Relaxed crystal structures

PbSe (Fm-3m), relaxed in HSEsol:
{"group": "Fm-3m", "cell": {"a": 6.095}, "sites": [["Pb", "4a", 0, 0, 0], ["Se", "4b", 0.5, 0.5, 0.5]]}

Pb31PtSe32 (P4/mmm), relaxed in HSEsol:
{"group": "P4/mmm", "cell": {"a": 12.141, "c": 12.221}, "sites": [["Pt", "1a", 0, 0, 0], ["Pb", "2f", 0, 0.5, 0], ["Pb", "1c", 0.5, 0.5, 0], ["Pb", "4j", 0.2468, 0.2468, 0], ["Pb", "1b", 0, 0, 0.5], ["Pb", "2e", 0, 0.5, 0.5], ["Pb", "1d", 0.5, 0.5, 0.5], ["Pb", "4k", 0.2488, 0.2488, 0.5], ["Pb", "8s", 0.2433, 0, 0.2502], ["Pb", "8t", 0.249, 0.5, 0.2512], ["Se", "4l", 0.2064, 0, 0], ["Se", "4n", 0.2451, 0.5, 0], ["Se", "4m", 0.2508, 0, 0.5], ["Se", "4o", 0.2499, 0.5, 0.5], ["Se", "2g", 0, 0, 0.2592], ["Se", "2h", 0.5, 0.5, 0.248], ["Se", "4i", 0, 0.5, 0.2459], ["Se", "8r", 0.2501, 0.2501, 0.2495]]}

Pb26HgSe27 (Fm-3m), no spin, relaxed in HSEsol:
{"group": "Fm-3m", "cell": {"a": 18.216}, "sites": [["Pb", "24e", 0.3315, 0, 0], ["Pb", "32f", 0.3334, 0.3334, 0.3334], ["Pb", "48h", 0, 0.1659, 0.1659], ["Hg", "4a", 0, 0, 0], ["Se", "4b", 0.5, 0.5, 0.5], ["Se", "24e", 0.1602, 0, 0], ["Se", "32f", 0.1666, 0.1666, 0.1666], ["Se", "48i", 0.5, 0.1663, 0.1663]]}

Pb26CrSe27 (I4/mmm), relaxed in HSEsol:
{"group": "I4/mmm", "cell": {"a": 12.797, "c": 18.157}, "sites": [["Cr", "2a", 0, 0, 0], ["Pb", "8i", 0.3289, 0, 0], ["Pb", "8h", 0.3323, 0.3323, 0], ["Pb", "16m", 0.1645, 0.1645, 0.1655], ["Pb", "16n", 0, 0.333, 0.3335], ["Pb", "4e", 0, 0, 0.3279], ["Se", "8h", 0.15, 0.15, 0], ["Se", "8j", 0.1681, 0.5, 0], ["Se", "2b", 0, 0, 0.5], ["Se", "4e", 0, 0, 0.1619], ["Se", "16n", 0, 0.3331, 0.1665], ["Se", "16m", 0.3335, 0.3335, 0.1655]]}

Pb26CrSe27 (I4/mmm), relaxed in r2SCAN:
{"group": "I4/mmm", "cell": {"a": 13.04, "c": 18.514}, "sites": [["Cr", "2a", 0, 0, 0], ["Pb", "8i", 0.329, 0, 0], ["Pb", "8h", 0.3346, 0.3346, 0], ["Pb", "16m", 0.1647, 0.1647, 0.1658], ["Pb", "16n", 0, 0.333, 0.3334], ["Pb", "4e", 0, 0, 0.3282], ["Se", "8h", 0.1464, 0.1464, 0], ["Se", "8j", 0.1684, 0.5, 0], ["Se", "2b", 0, 0, 0.5], ["Se", "4e", 0, 0, 0.164], ["Se", "16n", 0, 0.3331, 0.1663], ["Se", "16m", 0.3332, 0.3332, 0.1659]]}

Pb26TeSe27 (I4/mmm), relaxed in r2SCAN:
{"group": "I4/mmm", "cell": {"a": 13.043, "c": 18.749}, "sites": [["Te", "2a", 0, 0, 0], ["Pb", "8i", 0.3329, 0, 0], ["Pb", "8h", 0.3345, 0.3345, 0], ["Pb", "16m", 0.1634, 0.1634, 0.1688], ["Pb", "16n", 0, 0.3326, 0.3325], ["Pb", "4e", 0, 0, 0.3348], ["Se", "8h", 0.1556, 0.1556, 0], ["Se", "8j", 0.168, 0.5, 0], ["Se", "2b", 0, 0, 0.5], ["Se", "4e", 0, 0, 0.1836], ["Se", "16n", 0, 0.3337, 0.1662], ["Se", "16m", 0.3313, 0.3313, 0.1652]]}

Pb29TeSe30 (P4/m), relaxed in HSEsol:
{"group": "P4/m", "cell": {"a": 9.608, "c": 18.346}, "sites": [["Te", "1a", 0, 0, 0], ["Pb", "4j", 0.3993, 0.1985, 0], ["Pb", "8l", 0.0992, 0.2935, 0.17], ["Pb", "2h", 0.5, 0.5, 0.169], ["Pb", "2g", 0, 0, 0.3361], ["Pb", "8l", 0.4001, 0.1995, 0.3339], ["Pb", "4k", 0.0991, 0.2973, 0.5], ["Pb", "1d", 0.5, 0.5, 0.5], ["Se", "4j", 0.1004, 0.2756, 0], ["Se", "1c", 0.5, 0.5, 0], ["Se", "2g", 0, 0, 0.1827], ["Se", "8l", 0.4018, 0.1988, 0.1658], ["Se", "8l", 0.1001, 0.3012, 0.3342], ["Se", "2h", 0.5, 0.5, 0.3336], ["Se", "1b", 0, 0, 0.5], ["Se", "4k", 0.4009, 0.2, 0.5]]}

Pb31TeSe32 (C2/m), relaxed in HSEsol:
{"group": "C2/m", "cell": {"a": 15.018, "b": 17.189, "c": 14.274, "beta": 99.42}, "sites": [["Te", "2a", 0, 0, 0], ["Pb", "2b", 0, 0.5, 0], ["Pb", "4i", 0.3812, 0, 0.2526], ["Pb", "4i", 0.7513, 0, 0.5005], ["Pb", "4i", 0.1248, 0, 0.7504], ["Pb", "4g", 0, 0.2502, 0], ["Pb", "4f", 0.25, 0.25, 0.5], ["Pb", "8j", 0.3753, 0.2493, 0.2507], ["Pb", "4h", 0, 0.1246, 0.5], ["Pb", "4h", 0, 0.3743, 0.5], ["Pb", "8j", 0.8735, 0.123, 0.753], ["Pb", "8j", 0.2504, 0.123, 0.0033], ["Pb", "8j", 0.626, 0.1252, 0.2506], ["Se", "4i", 0.2095, 0, 0.1393], ["Se", "4i", 0.5724, 0, 0.3826], ["Se", "4i", 0.9402, 0, 0.6277], ["Se", "4i", 0.3135, 0, 0.8757], ["Se", "8j", 0.1883, 0.2508, 0.1248], ["Se", "8j", 0.5629, 0.251, 0.3743], ["Se", "8j", 0.6856, 0.1288, 0.628], ["Se", "8j", 0.0588, 0.116, 0.8843], ["Se", "8j", 0.4393, 0.1267, 0.1254], ["Se", "8j", 0.8128, 0.1243, 0.3761]]}

Pb31Se32S (C2/m), relaxed in HSEsol:
{"group": "C2/m", "cell": {"a": 14.984, "b": 17.161, "c": 14.25, "beta": 99.52}, "sites": [["S", "2a", 0, 0, 0], ["Pb", "2b", 0, 0.5, 0], ["Pb", "4i", 0.3791, 0, 0.2498], ["Pb", "4i", 0.7515, 0, 0.4988], ["Pb", "4i", 0.1232, 0, 0.7538], ["Pb", "4g", 0, 0.2471, 0], ["Pb", "4f", 0.25, 0.25, 0.5], ["Pb", "8j", 0.3749, 0.2487, 0.2508], ["Pb", "4h", 0, 0.1245, 0.5], ["Pb", "4h", 0, 0.3739, 0.5], ["Pb", "8j", 0.8751, 0.1225, 0.7554], ["Pb", "8j", 0.248, 0.1223, 0.0026], ["Pb", "8j", 0.6252, 0.1252, 0.2501], ["Se", "4i", 0.2044, 0, 0.1359], ["Se", "4i", 0.5706, 0, 0.3814], ["Se", "4i", 0.9394, 0, 0.6272], ["Se", "4i", 0.3134, 0, 0.8757], ["Se", "8j", 0.1883, 0.2507, 0.125], ["Se", "8j", 0.5625, 0.2509, 0.3741], ["Se", "8j", 0.685, 0.1301, 0.6297], ["Se", "8j", 0.053, 0.1053, 0.8954], ["Se", "8j", 0.4385, 0.1269, 0.1251], ["Se", "8j", 0.8125, 0.1237, 0.3763]]}

Pb31PdSe32 (C2/m), relaxed in HSEsol:
{"group": "C2/m", "cell": {"a": 14.969, "b": 17.155, "c": 14.249, "beta": 99.66}, "sites": [["Pd", "2a", 0, 0, 0], ["Pb", "2b", 0, 0.5, 0], ["Pb", "4i", 0.3773, 0, 0.2483], ["Pb", "4i", 0.7515, 0, 0.498], ["Pb", "4i", 0.1232, 0, 0.7541], ["Pb", "4g", 0, 0.2467, 0], ["Pb", "4f", 0.25, 0.25, 0.5], ["Pb", "8j", 0.3739, 0.2472, 0.252], ["Pb", "4h", 0, 0.1246, 0.5], ["Pb", "4h", 0, 0.3745, 0.5], ["Pb", "8j", 0.8763, 0.1225, 0.7553], ["Pb", "8j", 0.2474, 0.1227, 0.0016], ["Pb", "8j", 0.625, 0.1252, 0.2499], ["Se", "4i", 0.2011, 0, 0.1335], ["Se", "4i", 0.5695, 0, 0.3806], ["Se", "4i", 0.9393, 0, 0.6272], ["Se", "4i", 0.3133, 0, 0.8756], ["Se", "8j", 0.1882, 0.2504, 0.125], ["Se", "8j", 0.5623, 0.2508, 0.374], ["Se", "8j", 0.6859, 0.1287, 0.6291], ["Se", "8j", 0.0522, 0.1034, 0.8968], ["Se", "8j", 0.4379, 0.127, 0.1251], ["Se", "8j", 0.8126, 0.1242, 0.3758]]}

Pb31TeSe32 (P1), relaxed in HSEsol:
{"group": "P1", "cell": {"a": 11.458, "b": 11.427, "c": 14.249, "alpha": 96.41, "beta": 96.37, "gamma": 97.88}, "sites": [["Te", "1a", 0.9431, 0.1703, 0.8908], ["Se", "1a", -0.0327, 0.0208, 0.0122], ["Se", "1a", 0.1875, 0.9399, 0.877], ["Se", "1a", 0.0612, 0.8145, 0.1246], ["Se", "1a", 0.8246, 0.0587, 0.1159], ["Pb", "1a", 0.4959, 0.5034, 0], ["Pb", "1a", 0.3753, 0.3814, 0.2516], ["Pb", "1a", 0.6186, 0.6241, 0.7483], ["Pb", "1a", 0.7466, 0.7526, 0.4993], ["Pb", "1a", 0.2451, 0.2527, 0.4996], ["Pb", "1a", 0.132, 0.119, 0.7446], ["Pb", "1a", 0.8781, 0.8707, 0.2513], ["Pb", "1a", 0.7357, 0.2595, 0.0023], ["Pb", "1a", 0.2449, 0.7559, -0.0004], ["Pb", "1a", 0.0004, 0.4994, 0.5], ["Pb", "1a", 0.5003, -0.0019, 0.4982], ["Pb", "1a", 0.1207, 0.6314, 0.2472], ["Pb", "1a", 0.617, 0.1298, 0.2535], ["Pb", "1a", 0.3674, 0.8772, 0.7533], ["Pb", "1a", 0.8694, 0.3824, 0.7472], ["Pb", "1a", 0.8732, 0.1252, 0.4989], ["Pb", "1a", 0.1234, 0.875, 0.4983], ["Pb", "1a", 0.6233, 0.3759, 0.4995], ["Pb", "1a", 0.371, 0.6258, 0.4988], ["Pb", "1a", 0.7397, 0.9903, 0.746], ["Pb", "1a", 0.9968, 0.7545, 0.7536], ["Pb", "1a", 0.005, 0.2552, 0.2488], ["Pb", "1a", 0.2439, 0.0018, 0.2444], ["Pb", "1a", 0.1323, 0.3827, 0.0069], ["Pb", "1a", 0.3663, 0.1246, -0.0011], ["Pb", "1a", 0.6212, 0.871, 0.9942], ["Pb", "1a", 0.8729, 0.6305, 0.998], ["Pb", "1a", 0.4991, 0.7528, 0.2491], ["Pb", "1a", 0.7484, 0.5012, 0.2502], ["Pb", "1a", 0.2461, 0.4995, 0.7488], ["Pb", "1a", 0.4974, 0.2498, 0.7479], ["Se", "1a", 0.2064, 0.2048, 0.1359], ["Se", "1a", 0.7952, 0.794, 0.863], ["Se", "1a", 0.5725, 0.5689, 0.3814], ["Se", "1a", 0.4307, 0.4275, 0.6189], ["Se", "1a", 0.9432, 0.9394, 0.6284], ["Se", "1a", 0.0612, 0.0585, 0.3729], ["Se", "1a", 0.3152, 0.3134, 0.8766], ["Se", "1a", 0.6886, 0.6859, 0.1248], ["Se", "1a", 0.9377, 0.4378, 0.125], ["Se", "1a", 0.4395, 0.9363, 0.1249], ["Se", "1a", 0.5628, 0.0623, 0.8758], ["Se", "1a", 0.0638, 0.56, 0.8756], ["Se", "1a", 0.3141, 0.8133, 0.375], ["Se", "1a", 0.8145, 0.3098, 0.3744], ["Se", "1a", 0.187, 0.686, 0.6254], ["Se", "1a", 0.69, 0.186, 0.6265], ["Se", "1a", 0.5596, 0.8069, 0.6225], ["Se", "1a", 0.8163, 0.5574, 0.6287], ["Se", "1a", 0.186, 0.4373, 0.3758], ["Se", "1a", 0.4452, 0.1842, 0.3728], ["Se", "1a", 0.3198, 0.5696, 0.1281], ["Se", "1a", 0.5621, 0.314, 0.13], ["Se", "1a", 0.435, 0.6862, 0.8763], ["Se", "1a", 0.6905, 0.4349, 0.8751], ["Se", "1a", 0.6917, 0.9381, 0.3776], ["Se", "1a", 0.9403, 0.6883, 0.3755], ["Se", "1a", 0.0651, 0.3119, 0.6244], ["Se", "1a", 0.3165, 0.0606, 0.6245]]}

Pb31TeSe32 (Cm), relaxed in HSEsol:
{"group": "Cm", "cell": {"a": 15.08, "b": 17.234, "c": 14.25, "beta": 100.02}, "sites": [["Te", "2a", 0.6838, 0, 0.1255], ["Se", "2a", 0.0146, 0, 0.9689], ["Pb", "2a", 0.4969, 0, 0.9928], ["Pb", "2a", 0.3778, 0, 0.2538], ["Pb", "2a", 0.6212, 0, 0.7533], ["Pb", "2a", 0.7535, 0, 0.4961], ["Pb", "2a", 0.2532, 0, 0.4964], ["Pb", "2a", 0.1305, 0, 0.7409], ["Pb", "2a", 0.8847, 0, 0.2469], ["Pb", "4b", 0.0027, 0.2514, 0.006], ["Pb", "4b", 0.2544, 0.2497, 0.4988], ["Pb", "4b", 0.3801, 0.2545, 0.2462], ["Pb", "4b", 0.6305, 0.2477, 0.7455], ["Pb", "4b", 0.0031, 0.1244, 0.5019], ["Pb", "4b", -0.0005, 0.3749, 0.5003], ["Pb", "4b", 0.8722, 0.1221, 0.7509], ["Pb", "4b", 0.1295, 0.1227, 0.2481], ["Pb", "4b", 0.2541, 0.1229, 0.005], ["Pb", "4b", 0.759, 0.1269, 0.9978], ["Pb", "4b", 0.6273, 0.129, 0.2577], ["Pb", "4b", 0.3797, 0.1259, 0.7514], ["Se", "2a", 0.2047, 0, 0.1375], ["Se", "2a", 0.7949, 0, 0.8666], ["Se", "2a", 0.5679, 0, 0.3827], ["Se", "2a", 0.4303, 0, 0.62], ["Se", "2a", 0.9347, 0, 0.6279], ["Se", "2a", 0.0612, 0, 0.3752], ["Se", "2a", 0.3063, 0, 0.8729], ["Se", "4b", 0.1838, 0.2504, 0.1247], ["Se", "4b", 0.8095, 0.253, 0.8726], ["Se", "4b", 0.5579, 0.2531, 0.3766], ["Se", "4b", 0.4335, 0.2517, 0.6256], ["Se", "4b", 0.6817, 0.1297, 0.6276], ["Se", "4b", 0.3095, 0.1253, 0.3739], ["Se", "4b", 0.0542, 0.1097, 0.8835], ["Se", "4b", 0.935, 0.1239, 0.1216], ["Se", "4b", 0.4362, 0.128, 0.1244], ["Se", "4b", 0.5576, 0.1256, 0.8746], ["Se", "4b", 0.8091, 0.1237, 0.3766], ["Se", "4b", 0.1833, 0.1262, 0.6243]]}
